Relaxed surfaces of La27SnPt17 (P1)

Miller indices refer to the conventional cell with roughly a = 9.1 Å, b = 9.1 Å, c = 17.4 Å, alpha = 90.0°, beta = 90.0°, gamma = 60.0°. A slab's termination, or an adsorbate's site, needn't be the most stable one. Unless it was free, the lattice is the bulk crystal's, which may come from another functional.

A (011) slab (54 La, 34 Pt and 2 Sn atoms), relaxed in r2SCAN with the first 36 atoms held:
90
Lattice="9.133 0 0 -4.4457 19.1831 0 0 0 29.0409" pbc="T T F"
La 3.512 5.467 11.962
Pt -1.5 8.767 12.032
La -1.081 11.881 12.026
Pt 3.049 2.344 12.106
Pt 3.091 15.119 12.135
La 4.762 9.62 12.263
La 3.525 18.121 12.283
La 0.269 3.4 12.421
La 0.222 15.933 12.389
La 1.245 8.894 13.154
La -3.276 15.238 13.31
La 5.76 2.501 13.373
La 7.107 6.238 13.608
Pt 1.233 5.967 13.827
La 2.531 12.581 13.753
La -2.013 18.932 13.792
Pt 5.735 12.275 13.86
Pt 1.16 18.639 13.942
Pt 3.853 10.135 15.099
La 2.311 3.233 15.229
Pt -0.842 3.667 15.167
La -2.076 9.817 15.195
Pt -0.714 16.495 15.188
La 2.462 16.141 15.376
La 3.723 7.169 15.612
La 8.222 0.669 15.84
La -0.82 13.487 15.777
La 0.141 6.343 16.574
La 4.708 0.043 16.747
La 4.813 12.788 16.689
Pt 6.464 7.28 16.885
La 1.514 10.502 16.946
Pt 1.928 13.606 16.914
Pt 1.824 0.822 17.006
La 6.057 4.162 17.034
La -3.027 16.926 16.972
La 2.267 18.974 7.965
La 2.378 6.38 8.054
Pt -0.461 6.957 8.084
La -2.198 12.739 8.135
Pt 3.98 0.425 8.187
Pt 4.113 13.346 8.188
La -0.756 4.076 8.432
La 3.81 10.409 8.557
La -0.793 16.712 8.665
La 4.598 3.148 9.204
La 0.183 9.595 9.334
La 4.718 16.019 9.427
La 6.061 7.262 9.672
La 1.502 13.714 9.696
La 1.438 0.884 9.767
Pt 1.838 4.066 9.809
Pt 6.444 10.444 9.826
Pt 1.875 16.845 9.885
Pt 2.974 8.079 10.24
Sn 7.395 1.742 10.442
Pt -1.633 14.447 10.369
La 0.196 6.477 10.889
Pt 6.636 4.611 11.017
La 4.755 12.863 10.991
La 4.666 0.013 11.085
Pt 2.123 11.108 11.053
Pt -2.428 17.439 11.171
Pt -1.665 11.29 17.854
Sn 2.942 5.072 17.991
La 4.76 9.395 17.976
Pt 2.912 17.675 17.977
La 0.207 3.125 18.069
La 0.223 15.947 18.065
Pt 2.02 7.824 18.672
Pt -2.517 14.343 18.716
Pt 6.572 1.485 18.8
Pt 3.112 11.939 19.112
Pt 7.707 5.583 19.206
La -1.025 8.714 19.232
Pt -1.382 18.339 19.216
La 3.519 15.101 19.315
La 3.507 2.185 19.617
La 0.24 12.825 19.605
La 0.205 0.004 19.689
La 5.029 6.439 20.071
La 5.761 12.001 20.336
La 1.281 18.34 20.497
La 1.12 5.654 20.63
Pt 5.504 9.157 20.824
La 2.605 9.661 20.811
Pt 0.86 2.704 20.875
Pt 0.912 15.445 20.864
La -1.921 16.058 20.945
La 7.184 3.23 20.967

A (011) slab (54 La, 34 Pt and 2 Sn atoms), relaxed in r2SCAN with the first 40 atoms held:
90
Lattice="9.133 0 0 -4.4457 19.1831 0 0 0 30.3284" pbc="T T F"
La -1.081 11.881 12.026
Pt 3.049 2.344 12.106
Pt 3.091 15.119 12.135
La 4.762 9.62 12.263
La 3.525 18.121 12.283
La 0.269 3.4 12.421
La 0.222 15.933 12.389
La 1.245 8.894 13.154
La -3.276 15.238 13.31
La 5.76 2.501 13.373
La 7.107 6.238 13.608
Pt 1.233 5.967 13.827
La 2.531 12.581 13.753
La -2.013 18.932 13.792
Pt 5.735 12.275 13.86
Pt 1.16 18.639 13.942
Pt 3.853 10.135 15.099
La 2.311 3.233 15.229
Pt -0.842 3.667 15.167
La -2.076 9.817 15.195
Pt -0.714 16.495 15.188
La 2.462 16.141 15.376
La 3.723 7.169 15.612
La 8.222 0.669 15.84
La -0.82 13.487 15.777
La 0.141 6.343 16.574
La 4.708 0.043 16.747
La 4.813 12.788 16.689
Pt 6.464 7.28 16.885
La 1.514 10.502 16.946
Pt 1.928 13.606 16.914
Pt 1.824 0.822 17.006
La 6.057 4.162 17.034
La -3.027 16.926 16.972
Pt -1.644 11.255 17.788
Sn 2.878 4.944 17.879
Pt 2.899 17.678 17.891
La 4.813 9.58 18.007
La 0.24 16.009 18.178
La 0.155 3.146 18.259
La 2.428 6.398 8.066
Pt -0.424 6.972 8.093
La -2.21 12.787 8.124
Pt 4.086 13.388 8.204
Pt 3.746 0.491 8.293
La -0.751 4.134 8.489
La 3.828 10.416 8.559
La -0.808 16.739 8.636
La 4.596 3.152 9.3
La 0.182 9.612 9.305
La 4.577 16.097 9.315
La 6.103 7.276 9.681
La 1.467 13.649 9.687
Pt 1.858 4.125 9.84
Pt 6.451 10.465 9.811
La 1.458 0.908 9.86
Pt 1.751 16.639 10.064
Pt 3.013 8.093 10.25
Sn 7.398 1.706 10.354
Pt -1.693 14.481 10.356
La 0.273 6.511 10.918
La 0.322 19.139 10.92
Pt 6.671 4.632 11.038
La 4.768 12.903 10.981
Pt 2.128 11.102 11.052
Pt -2.526 17.399 11.137
La 3.588 5.478 12.018
Pt -1.487 8.787 12.007
Pt 2.204 7.787 18.582
Pt -2.485 14.321 18.768
Pt 6.567 1.573 18.883
La -0.881 8.756 19.102
Pt 3.13 11.935 19.174
Pt -1.36 18.359 19.248
La 3.542 15.073 19.308
La 0.253 12.819 19.607
La 3.521 2.174 19.658
Pt 7.766 5.772 19.695
La 4.951 6.543 19.705
La -4.212 19.175 19.686
La 5.768 11.988 20.454
La 1.349 18.382 20.494
La 1.28 5.692 20.692
Pt 5.594 9.116 20.877
La 2.538 9.605 20.857
Pt 0.958 15.45 20.899
Pt 0.879 2.69 20.957
La -1.903 16.061 20.979
La 7.185 3.363 21.136
La 7.34 7.564 22.304

A (11-1) slab (54 La, 34 Pt and 2 Sn atoms), relaxed in r2SCAN with the first 36 atoms held:
90
Lattice="9.1296 0 0 -4.2617 19.3144 0 0 0 28.9432" pbc="T T F"
La 1.455 12.174 11.841
La 5.89 5.625 12.05
Pt -2.513 15.49 12.021
La -2.884 18.629 11.999
Pt 6.336 2.562 12.057
Pt 1.825 8.956 12.181
La 4.683 9.797 12.192
La 0.095 3.408 12.299
La 0.37 16.274 12.319
La 3.596 2.684 13.227
La 3.95 15.818 13.202
La -0.958 9.126 13.253
La 6.874 0.079 13.681
La 2.306 6.391 13.668
La -1.976 12.945 13.712
Pt -0.881 6.135 13.826
Pt -0.556 19.024 13.817
Sn 3.888 12.559 13.891
Pt 1.078 3.93 15.11
Pt 5.676 10.424 15.052
Pt 1.325 16.882 15.1
La 7.021 3.647 15.242
La -1.861 16.575 15.232
La 2.444 9.942 15.258
La 1.133 0.927 15.712
La 5.761 7.378 15.7
La 1.378 13.83 15.765
La 4.664 0.316 16.618
La 0.121 6.628 16.644
Pt -1.383 13.98 16.805
Pt 7.552 1.102 16.87
La 3.443 4.421 16.897
Pt 3.009 7.48 16.9
La -1.144 10.759 16.931
La 4.918 13.063 16.869
La 3.669 17.345 16.868
La 2.467 0.114 8.095
Pt 5.294 0.669 8.141
La 7 6.525 8.116
La 2.629 12.995 8.072
Pt 5.47 13.551 8.093
Pt 0.728 7.104 8.193
La 1.295 17.039 8.549
La 1.008 4.183 8.587
La 5.659 10.592 8.553
La 0.147 9.781 9.347
La 4.924 16.279 9.313
La 4.635 3.321 9.369
La -1.03 13.987 9.598
La 7.906 1.082 9.668
La 3.319 7.464 9.72
Pt 7.501 4.241 9.842
Pt 3.03 10.681 9.788
Pt -1.338 17.121 9.812
Pt 2.083 14.747 10.25
Pt 1.87 1.857 10.278
Pt 6.472 8.279 10.274
La 4.663 0.197 10.947
La 4.886 13.179 10.902
La 0.014 6.67 10.986
Pt -1.723 11.373 11.014
Pt 3.005 17.799 11.028
Pt 2.709 4.868 11.069
Pt 6.625 5.185 17.863
Pt 2.182 11.58 17.921
Pt -2.21 18.099 17.856
La 0.175 3.395 17.982
La 4.666 9.808 17.957
La 0.414 16.345 18.013
Pt 2.894 1.848 18.609
Pt -1.64 8.189 18.639
Pt 2.976 14.647 18.668
Pt 1.835 5.827 19.114
Pt 2.14 18.762 19.069
La 6.033 2.625 19.234
Pt -2.668 12.239 19.194
La -2.932 15.515 19.188
La 1.438 8.966 19.28
La 0.174 13.13 19.478
La 0.152 0.28 19.578
La 4.714 6.721 19.589
La -0.803 5.879 20.366
La 3.793 12.361 20.426
La -0.434 18.928 20.369
Pt -0.482 2.955 20.781
La 2.348 3.569 20.841
Pt 4.068 9.405 20.77
La 6.901 9.939 20.818
La 2.653 16.494 20.845
Sn -0.438 15.798 21.309

A (101) slab (54 La, 34 Pt and 2 Sn atoms), relaxed in r2SCAN with the first 36 atoms held:
90
Lattice="9.2068 0 0 -4.4227 19.3191 0 0 0 28.7151" pbc="T T F"
La 6.009 4.151 11.915
Pt 6.434 7.236 11.938
La 1.432 10.53 11.923
La -3.207 16.814 11.934
Sn 1.809 0.728 11.957
Pt 1.832 13.617 12.03
La 0.128 6.436 12.213
La 4.727 12.739 12.21
La 0.426 19.096 12.16
La 8.042 0.734 13.149
La 3.691 7.141 13.099
La -0.935 13.402 13.16
La 2.47 3.552 13.596
La -2.223 9.733 13.574
Pt -0.842 3.703 13.681
Pt 3.759 10.087 13.725
La 2.417 16.127 13.654
Pt -0.779 16.455 13.702
Pt 1.092 5.871 14.99
Pt 5.697 12.216 15.005
Pt 1.214 18.711 15.019
La 7.064 6.133 15.113
La 2.497 12.575 15.148
La -1.949 19.018 15.108
La 5.757 2.495 15.578
La 1.207 8.874 15.577
La -3.407 15.176 15.624
La 0.137 3.104 16.451
La 4.751 9.536 16.51
La 0.067 15.973 16.517
Pt 3.02 2.315 16.725
Pt -1.565 8.677 16.719
La 3.637 18.325 16.739
La 3.457 5.443 16.798
La -1.194 11.76 16.804
Pt 3.04 15.166 16.79
La 7.138 3.233 8.023
La 2.536 9.689 8.026
La -2.036 16.118 8.046
Pt 0.75 2.678 8.134
Pt 5.39 9.116 8.057
Pt 0.792 15.503 8.091
La 1.061 5.639 8.469
La 5.694 12.046 8.481
La 1.116 18.404 8.525
La 4.727 6.443 9.25
La 9.197 0.017 9.296
La 0.146 12.821 9.258
La 3.424 2.31 9.548
La -1.182 8.745 9.579
La 3.388 15.109 9.619
Pt 7.602 5.583 9.728
Pt 3.034 11.978 9.741
Pt -1.519 18.383 9.805
Pt 6.448 1.507 10.17
Pt 1.954 7.927 10.188
Pt -2.646 14.304 10.197
La 4.738 9.551 10.845
La 0.099 3.242 10.902
Pt 2.767 4.966 10.946
La 0.088 15.872 10.916
Pt -1.818 11.304 10.96
Pt 2.905 17.661 10.995
Pt 6.676 4.607 17.721
Pt -2.432 17.53 17.71
La 4.785 0.001 17.786
La 0.138 6.368 17.801
Pt 2.117 10.954 17.752
La 4.703 12.717 17.832
Pt 7.479 1.663 18.496
Pt 2.953 7.999 18.509
Pt -1.554 14.377 18.547
Pt 1.832 3.981 18.927
Pt 6.461 10.325 18.982
La 1.446 0.835 19.072
La 6.08 7.201 19.102
La 1.442 13.507 19.106
Sn 2.025 16.725 19.131
La 4.707 3.118 19.429
La 5.029 15.806 19.36
La 0.151 9.47 19.45
La -0.808 3.93 20.203
La 3.831 10.256 20.262
La -0.879 16.855 20.29
Pt 4.113 0.434 20.55
Pt -0.493 6.833 20.621
Pt 4.152 13.194 20.616
La 2.347 6.254 20.67
La -2.227 12.622 20.679
La 6.969 0.049 20.766

A (010) slab (54 La, 34 Pt and 2 Sn atoms), relaxed in r2SCAN with the first 30 atoms held:
90
Lattice="9.133 0 0 0.0433 17.5666 0 0 0 30.4513" pbc="T T F"
La 1.456 12.877 13.222
La 8.255 16.203 13.174
Pt 7.58 7.313 13.304
Pt 2.06 9.822 13.461
Pt 1.091 4.01 13.695
La 7.02 4.332 13.725
La 4.673 15.053 13.707
La 2.413 1.219 13.892
Pt 8.342 1.549 13.936
La 4.711 7.948 13.872
La 4.688 11.445 13.916
Sn 7.41 13.239 14.315
La 1.213 6.934 14.422
Pt 1.863 15.777 14.378
La 8.014 9.983 14.682
La 6.003 1.117 15.769
La 3.669 4.318 15.942
Pt 3.092 13.157 15.933
Pt 6.677 15.642 15.987
Pt 5.649 9.767 16.407
La 2.476 10.096 16.392
La 0.212 17.405 16.353
La 0.169 3.304 16.482
La 6.951 6.899 16.677
Pt 3.775 7.3 16.653
La 0.312 13.987 16.657
Pt 2.845 1.454 16.848
Pt 6.417 3.955 17.027
La 3.556 16.058 17.096
La 5.803 12.775 17.151
La 1.31 1.152 7.959
La 4.874 0.028 8.138
La 8.128 4.473 8.149
Pt 2.095 15.828 8.224
La 7.392 10.217 8.37
Pt 7.405 13.16 8.429
La 4.594 14.062 8.5
La 4.472 3.373 8.554
La 2.128 7.035 8.654
Pt 1.152 10.01 8.828
Pt 7.333 1.507 8.876
Pt 8.436 7.424 8.964
La 1.117 12.925 9.116
Pt 1.646 4.034 9.152
La 8.039 16.096 9.212
Pt 2.981 1.59 10.449
La 5.934 7.012 10.505
La 3.593 10.297 10.608
Pt 6.508 4.08 10.682
Pt 5.662 15.808 10.829
La 2.597 16.21 10.943
La 0.052 2.238 11.165
La 6.763 12.793 11.178
Pt 3.649 13.227 11.183
La 0.114 5.714 11.291
La 0.103 9.285 11.379
Pt 6.354 9.87 11.44
La 5.701 1.189 11.549
Pt 2.826 7.395 11.514
La 3.39 4.427 11.848
La 1.462 6.947 18.431
Pt 7.586 1.47 18.803
La 8.331 10.19 18.819
Pt 1.995 3.957 18.851
La 7.183 16.109 18.902
La 4.708 2.127 18.971
La 4.688 5.644 19.079
Pt 1.267 15.684 19.106
La 4.864 9.15 19.186
La 2.212 12.627 19.416
Pt 8.269 13.097 19.376
La 1.208 1.017 19.653
Pt 7.445 7.256 19.671
La 8.027 4.323 19.795
Pt 1.906 9.71 19.842
Pt 3.206 7.212 21.183
La 5.978 12.734 21.205
La 3.663 16.009 21.221
Pt 5.546 3.9 21.389
Pt 3.624 1.328 21.496
Pt 6.695 9.742 21.52
La 2.695 4.225 21.722
La 0.376 7.923 21.716
La 0.09 14.801 21.709
Pt 6.487 15.749 21.678
La 6.55 1.072 21.88
La 5.877 6.771 22.228
La 3.51 9.96 22.422
La 9.032 11.245 22.433
Sn 2.735 13.11 22.672
